Relaxed structures from a DFT study of atomic H adsorbed on Ru(0001) precovered with 7.9 O per nm²

They can include metastable forms and reference structures, such as a clean host or a free molecule. Learned potentials proposed many of the starting structures, and made any amorphous part.

A slab (O8Ru64), relaxed in rev-vdW-DF2 with the first 32 atoms held:
72
Lattice="10.8425 0 0 -5.4212 9.3898 0 0 0 22.5" pbc="T T F"
Ru 0 1.565 6
Ru 2.711 1.565 6
Ru 5.421 1.565 6
Ru 8.132 1.565 6
Ru -1.355 3.912 6
Ru 1.355 3.912 6
Ru 4.066 3.912 6
Ru 6.777 3.912 6
Ru -2.711 6.26 6
Ru 0 6.26 6
Ru 2.711 6.26 6
Ru 5.421 6.26 6
Ru -4.066 8.607 6
Ru -1.355 8.607 6
Ru 1.355 8.607 6
Ru 4.066 8.607 6
Ru 1.355 0.783 8.138
Ru 4.066 0.783 8.138
Ru 6.777 0.783 8.138
Ru 9.487 0.783 8.138
Ru 0 3.13 8.138
Ru 2.711 3.13 8.138
Ru 5.421 3.13 8.138
Ru 8.132 3.13 8.138
Ru -1.355 5.477 8.138
Ru 1.355 5.477 8.138
Ru 4.066 5.477 8.138
Ru 6.777 5.477 8.138
Ru -2.711 7.825 8.138
Ru 0 7.825 8.138
Ru 2.711 7.825 8.138
Ru 5.421 7.825 8.138
Ru 0.003 1.548 10.259
Ru 2.714 1.548 10.259
Ru 5.425 1.548 10.259
Ru 8.135 1.548 10.259
Ru -1.359 3.936 10.291
Ru 1.352 3.936 10.291
Ru 4.062 3.936 10.291
Ru 6.773 3.936 10.291
Ru -2.707 6.243 10.259
Ru 0.003 6.243 10.259
Ru 2.714 6.243 10.259
Ru 5.425 6.243 10.259
Ru -4.07 8.631 10.291
Ru -1.359 8.631 10.291
Ru 1.352 8.631 10.291
Ru 4.062 8.631 10.291
Ru 1.36 0.736 12.442
Ru 4.07 0.736 12.443
Ru 6.78 0.736 12.442
Ru 9.492 0.736 12.443
Ru -0.002 3.183 12.363
Ru 2.708 3.183 12.362
Ru 5.418 3.183 12.363
Ru 8.13 3.183 12.363
Ru -1.351 5.431 12.443
Ru 1.36 5.431 12.442
Ru 4.07 5.431 12.443
Ru 6.78 5.431 12.442
Ru -2.713 7.878 12.363
Ru -0.002 7.878 12.363
Ru 2.709 7.878 12.363
Ru 5.419 7.878 12.363
O 0.006 1.637 13.611
O 2.715 1.636 13.612
O 5.427 1.636 13.611
O 8.137 1.637 13.611
O -2.706 6.331 13.611
O 0.006 6.332 13.611
O 2.716 6.331 13.611
O 5.427 6.332 13.611

A slab (O8Ru64), relaxed in rev-vdW-DF2 with the first 32 atoms held:
72
Lattice="10.8425 0 0 -5.4212 9.3898 0 0 0 22.5" pbc="T T F"
Ru 0 1.565 6
Ru 2.711 1.565 6
Ru 5.421 1.565 6
Ru 8.132 1.565 6
Ru -1.355 3.912 6
Ru 1.355 3.912 6
Ru 4.066 3.912 6
Ru 6.777 3.912 6
Ru -2.711 6.26 6
Ru 0 6.26 6
Ru 2.711 6.26 6
Ru 5.421 6.26 6
Ru -4.066 8.607 6
Ru -1.355 8.607 6
Ru 1.355 8.607 6
Ru 4.066 8.607 6
Ru 1.355 0.783 8.138
Ru 4.066 0.783 8.138
Ru 6.777 0.783 8.138
Ru 9.487 0.783 8.138
Ru 0 3.13 8.138
Ru 2.711 3.13 8.138
Ru 5.421 3.13 8.138
Ru 8.132 3.13 8.138
Ru -1.355 5.477 8.138
Ru 1.355 5.477 8.138
Ru 4.066 5.477 8.138
Ru 6.777 5.477 8.138
Ru -2.711 7.825 8.138
Ru 0 7.825 8.138
Ru 2.711 7.825 8.138
Ru 5.421 7.825 8.138
Ru 8.126 1.55 10.248
Ru 4.076 3.925 10.248
Ru -0.006 6.245 10.248
Ru -4.056 8.62 10.248
Ru 0.013 1.558 10.257
Ru 2.702 1.55 10.299
Ru 5.434 1.557 10.258
Ru -1.347 3.927 10.299
Ru 1.344 3.933 10.284
Ru 6.753 3.912 10.284
Ru 5.412 6.245 10.299
Ru -2.697 6.252 10.258
Ru 2.724 6.253 10.258
Ru -1.379 8.607 10.284
Ru 1.364 8.622 10.299
Ru 4.054 8.628 10.285
Ru 4.032 0.728 12.371
Ru 6.791 0.722 12.438
Ru 1.415 0.8 12.437
Ru 9.433 0.779 12.431
Ru 2.669 3.132 12.359
Ru 0.031 3.186 12.37
Ru 5.397 3.179 12.431
Ru 8.109 3.165 12.359
Ru -1.341 5.417 12.438
Ru 6.743 5.423 12.371
Ru 1.301 5.473 12.431
Ru 4.126 5.495 12.438
Ru 5.38 7.827 12.359
Ru -2.734 7.874 12.431
Ru -0.023 7.86 12.359
Ru 2.741 7.882 12.371
O 5.356 1.501 13.596
O 0.023 1.653 13.597
O -2.775 6.196 13.596
O 2.734 6.348 13.596
O 8.109 1.665 13.652
O 3.968 3.882 13.652
O -0.023 6.36 13.652
O -4.164 8.577 13.652

A slab (O8Ru64), relaxed in rev-vdW-DF2 with the first 32 atoms held:
72
Lattice="10.8425 0 0 -5.4212 9.3898 0 0 0 22.5" pbc="T T F"
Ru 0 1.565 6
Ru 2.711 1.565 6
Ru 5.421 1.565 6
Ru 8.132 1.565 6
Ru -1.355 3.912 6
Ru 1.355 3.912 6
Ru 4.066 3.912 6
Ru 6.777 3.912 6
Ru -2.711 6.26 6
Ru 0 6.26 6
Ru 2.711 6.26 6
Ru 5.421 6.26 6
Ru -4.066 8.607 6
Ru -1.355 8.607 6
Ru 1.355 8.607 6
Ru 4.066 8.607 6
Ru 1.355 0.783 8.138
Ru 4.066 0.783 8.138
Ru 6.777 0.783 8.138
Ru 9.487 0.783 8.138
Ru 0 3.13 8.138
Ru 2.711 3.13 8.138
Ru 5.421 3.13 8.138
Ru 8.132 3.13 8.138
Ru -1.355 5.477 8.138
Ru 1.355 5.477 8.138
Ru 4.066 5.477 8.138
Ru 6.777 5.477 8.138
Ru -2.711 7.825 8.138
Ru 0 7.825 8.138
Ru 2.711 7.825 8.138
Ru 5.421 7.825 8.138
Ru -1.354 3.923 10.249
Ru 2.722 6.249 10.25
Ru 0.008 1.552 10.263
Ru 2.711 1.551 10.251
Ru 5.423 1.559 10.259
Ru 8.128 1.555 10.258
Ru 1.342 3.924 10.288
Ru 4.069 3.935 10.3
Ru 6.784 3.925 10.321
Ru -0.003 6.245 10.286
Ru 5.416 6.242 10.255
Ru -2.704 6.25 10.257
Ru -4.061 8.626 10.293
Ru -1.367 8.632 10.269
Ru 1.354 8.625 10.279
Ru 4.049 8.618 10.296
Ru -0.024 7.849 12.3
Ru 1.368 0.736 12.431
Ru 4.046 0.747 12.43
Ru 6.795 0.743 12.422
Ru 9.478 0.717 12.444
Ru 0.007 3.191 12.438
Ru 2.699 3.175 12.361
Ru 5.43 3.187 12.38
Ru 4.071 5.427 12.447
Ru -1.294 5.486 12.427
Ru 1.314 5.458 12.374
Ru 6.736 5.466 12.438
Ru -2.687 7.879 12.357
Ru 2.665 7.871 12.364
Ru 5.411 7.875 12.369
Ru 8.128 3.162 12.452
O 0.02 1.532 13.626
O 2.713 1.643 13.626
O 5.424 1.617 13.594
O 2.617 6.296 13.589
O -2.684 6.355 13.594
O 5.398 6.36 13.644
O 8.123 1.527 13.659
O -1.338 3.958 13.701

A slab (O8Ru64), relaxed in rev-vdW-DF2 with the first 32 atoms held:
72
Lattice="10.8425 0 0 -5.4212 9.3898 0 0 0 22.5" pbc="T T F"
Ru 0 1.565 6
Ru 2.711 1.565 6
Ru 5.421 1.565 6
Ru 8.132 1.565 6
Ru -1.355 3.912 6
Ru 1.355 3.912 6
Ru 4.066 3.912 6
Ru 6.777 3.912 6
Ru -2.711 6.26 6
Ru 0 6.26 6
Ru 2.711 6.26 6
Ru 5.421 6.26 6
Ru -4.066 8.607 6
Ru -1.355 8.607 6
Ru 1.355 8.607 6
Ru 4.066 8.607 6
Ru 1.355 0.783 8.138
Ru 4.066 0.783 8.138
Ru 6.777 0.783 8.138
Ru 9.487 0.783 8.138
Ru 0 3.13 8.138
Ru 2.711 3.13 8.138
Ru 5.421 3.13 8.138
Ru 8.132 3.13 8.138
Ru -1.355 5.477 8.138
Ru 1.355 5.477 8.138
Ru 4.066 5.477 8.138
Ru 6.777 5.477 8.138
Ru -2.711 7.825 8.138
Ru 0 7.825 8.138
Ru 2.711 7.825 8.138
Ru 5.421 7.825 8.138
Ru 5.422 6.232 10.248
Ru 0.004 1.55 10.283
Ru 5.425 1.542 10.262
Ru 2.731 1.568 10.254
Ru 8.118 1.566 10.254
Ru -1.37 3.929 10.28
Ru 1.365 3.927 10.28
Ru 4.045 3.934 10.302
Ru 6.792 3.928 10.301
Ru -2.71 6.243 10.258
Ru 2.719 6.242 10.258
Ru 0.004 6.253 10.257
Ru -4.071 8.618 10.277
Ru -1.356 8.636 10.295
Ru 1.351 8.638 10.294
Ru 4.069 8.616 10.276
Ru -0.004 3.191 12.302
Ru 1.271 0.734 12.422
Ru 4.071 0.735 12.443
Ru 6.777 0.739 12.444
Ru 9.575 0.734 12.423
Ru 2.673 3.174 12.373
Ru 5.418 3.186 12.371
Ru 8.163 3.175 12.374
Ru -1.383 5.434 12.434
Ru 1.387 5.432 12.431
Ru 4.057 5.439 12.443
Ru 6.792 5.439 12.437
Ru -2.69 7.854 12.36
Ru -0.002 7.885 12.364
Ru 2.686 7.853 12.361
Ru 5.422 7.931 12.421
O 2.653 1.617 13.588
O 8.196 1.617 13.59
O 5.424 1.663 13.622
O -2.705 6.336 13.636
O 0.005 6.307 13.583
O 2.711 6.335 13.635
O 5.427 6.271 13.609
O 0.002 0.002 13.829

A slab (HO8Ru64), relaxed in rev-vdW-DF2 with the first 32 atoms held:
73
Lattice="10.8425 0 0 -5.4212 9.3898 0 0 0 20" pbc="T T F"
Ru 0 1.565 6
Ru 2.711 1.565 6
Ru 5.421 1.565 6
Ru 8.132 1.565 6
Ru -1.355 3.912 6
Ru 1.355 3.912 6
Ru 4.066 3.912 6
Ru 6.777 3.912 6
Ru -2.711 6.26 6
Ru 0 6.26 6
Ru 2.711 6.26 6
Ru 5.421 6.26 6
Ru -4.066 8.607 6
Ru -1.355 8.607 6
Ru 1.355 8.607 6
Ru 4.066 8.607 6
Ru 1.355 0.783 8.138
Ru 4.066 0.783 8.138
Ru 6.777 0.783 8.138
Ru 9.487 0.783 8.138
Ru 0 3.13 8.138
Ru 2.711 3.13 8.138
Ru 5.421 3.13 8.138
Ru 8.132 3.13 8.138
Ru -1.355 5.477 8.138
Ru 1.355 5.477 8.138
Ru 4.066 5.477 8.138
Ru 6.777 5.477 8.138
Ru -2.711 7.825 8.138
Ru 0 7.825 8.138
Ru 2.711 7.825 8.138
Ru 5.421 7.825 8.138
Ru -0.003 1.588 10.291
Ru 2.709 1.589 10.289
Ru 5.418 1.593 10.302
Ru 8.127 1.591 10.289
Ru -1.352 3.897 10.259
Ru 1.358 3.896 10.261
Ru 4.068 3.901 10.254
Ru 6.781 3.9 10.254
Ru -2.713 6.284 10.288
Ru -0.004 6.282 10.294
Ru 2.706 6.285 10.287
Ru 5.418 6.288 10.282
Ru -4.064 8.594 10.257
Ru -1.352 8.593 10.254
Ru 1.358 8.593 10.253
Ru 4.07 8.593 10.257
Ru 1.357 0.839 12.363
Ru 4.046 0.812 12.39
Ru 6.795 0.812 12.388
Ru 9.483 0.839 12.362
Ru 0.004 3.081 12.44
Ru 2.718 3.091 12.442
Ru 8.133 3.09 12.444
Ru -1.359 5.53 12.363
Ru 1.355 5.53 12.363
Ru 4.061 5.532 12.356
Ru 6.777 5.532 12.358
Ru -2.705 7.779 12.439
Ru 0.004 7.776 12.442
Ru 2.714 7.78 12.438
Ru 5.425 7.782 12.438
Ru 5.425 3.125 12.47
H 5.424 1.569 13.451
O -1.348 3.98 13.61
O 1.358 3.98 13.609
O 4.052 4.027 13.629
O 6.8 4.027 13.63
O -1.363 8.629 13.634
O 1.374 8.628 13.634
O -4.064 8.681 13.609
O 4.074 8.682 13.61

A slab (HO8Ru64), relaxed in rev-vdW-DF2 with the first 32 atoms held:
73
Lattice="10.8425 0 0 -5.4212 9.3898 0 0 0 20" pbc="T T F"
Ru 0 1.565 6
Ru 2.711 1.565 6
Ru 5.421 1.565 6
Ru 8.132 1.565 6
Ru -1.355 3.912 6
Ru 1.355 3.912 6
Ru 4.066 3.912 6
Ru 6.777 3.912 6
Ru -2.711 6.26 6
Ru 0 6.26 6
Ru 2.711 6.26 6
Ru 5.421 6.26 6
Ru -4.066 8.607 6
Ru -1.355 8.607 6
Ru 1.355 8.607 6
Ru 4.066 8.607 6
Ru 1.355 0.783 8.138
Ru 4.066 0.783 8.138
Ru 6.777 0.783 8.138
Ru 9.487 0.783 8.138
Ru 0 3.13 8.138
Ru 2.711 3.13 8.138
Ru 5.421 3.13 8.138
Ru 8.132 3.13 8.138
Ru -1.355 5.477 8.138
Ru 1.355 5.477 8.138
Ru 4.066 5.477 8.138
Ru 6.777 5.477 8.138
Ru -2.711 7.825 8.138
Ru 0 7.825 8.138
Ru 2.711 7.825 8.138
Ru 5.421 7.825 8.138
Ru -0.007 1.568 10.275
Ru 2.715 1.588 10.29
Ru 5.416 1.593 10.28
Ru 8.133 1.585 10.281
Ru -1.362 3.898 10.288
Ru 1.377 3.909 10.255
Ru 4.069 3.895 10.257
Ru 6.774 3.907 10.25
Ru -2.725 6.276 10.278
Ru 0.006 6.276 10.252
Ru 2.688 6.272 10.321
Ru 5.429 6.276 10.303
Ru -4.068 8.593 10.251
Ru -1.344 8.598 10.267
Ru 1.355 8.592 10.266
Ru 4.071 8.583 10.255
Ru 6.762 0.808 12.346
Ru -1.364 5.506 12.343
Ru 1.367 0.82 12.354
Ru 4.068 0.839 12.358
Ru 9.481 0.844 12.386
Ru -0.04 3.073 12.385
Ru 2.739 3.074 12.432
Ru 5.416 3.085 12.443
Ru 8.194 3.108 12.397
Ru 1.328 5.491 12.43
Ru 4.058 5.524 12.377
Ru 6.822 5.518 12.37
Ru -2.751 7.805 12.427
Ru 2.733 7.803 12.446
Ru 5.428 7.775 12.446
Ru 0.016 7.815 12.479
H -1.351 2.353 13.546
O 1.319 3.835 13.603
O 6.857 3.949 13.593
O 4.077 4.005 13.636
O -4.075 8.684 13.631
O -1.392 8.705 13.604
O 1.398 8.714 13.641
O 4.085 8.653 13.627
O -0.086 6.183 13.685
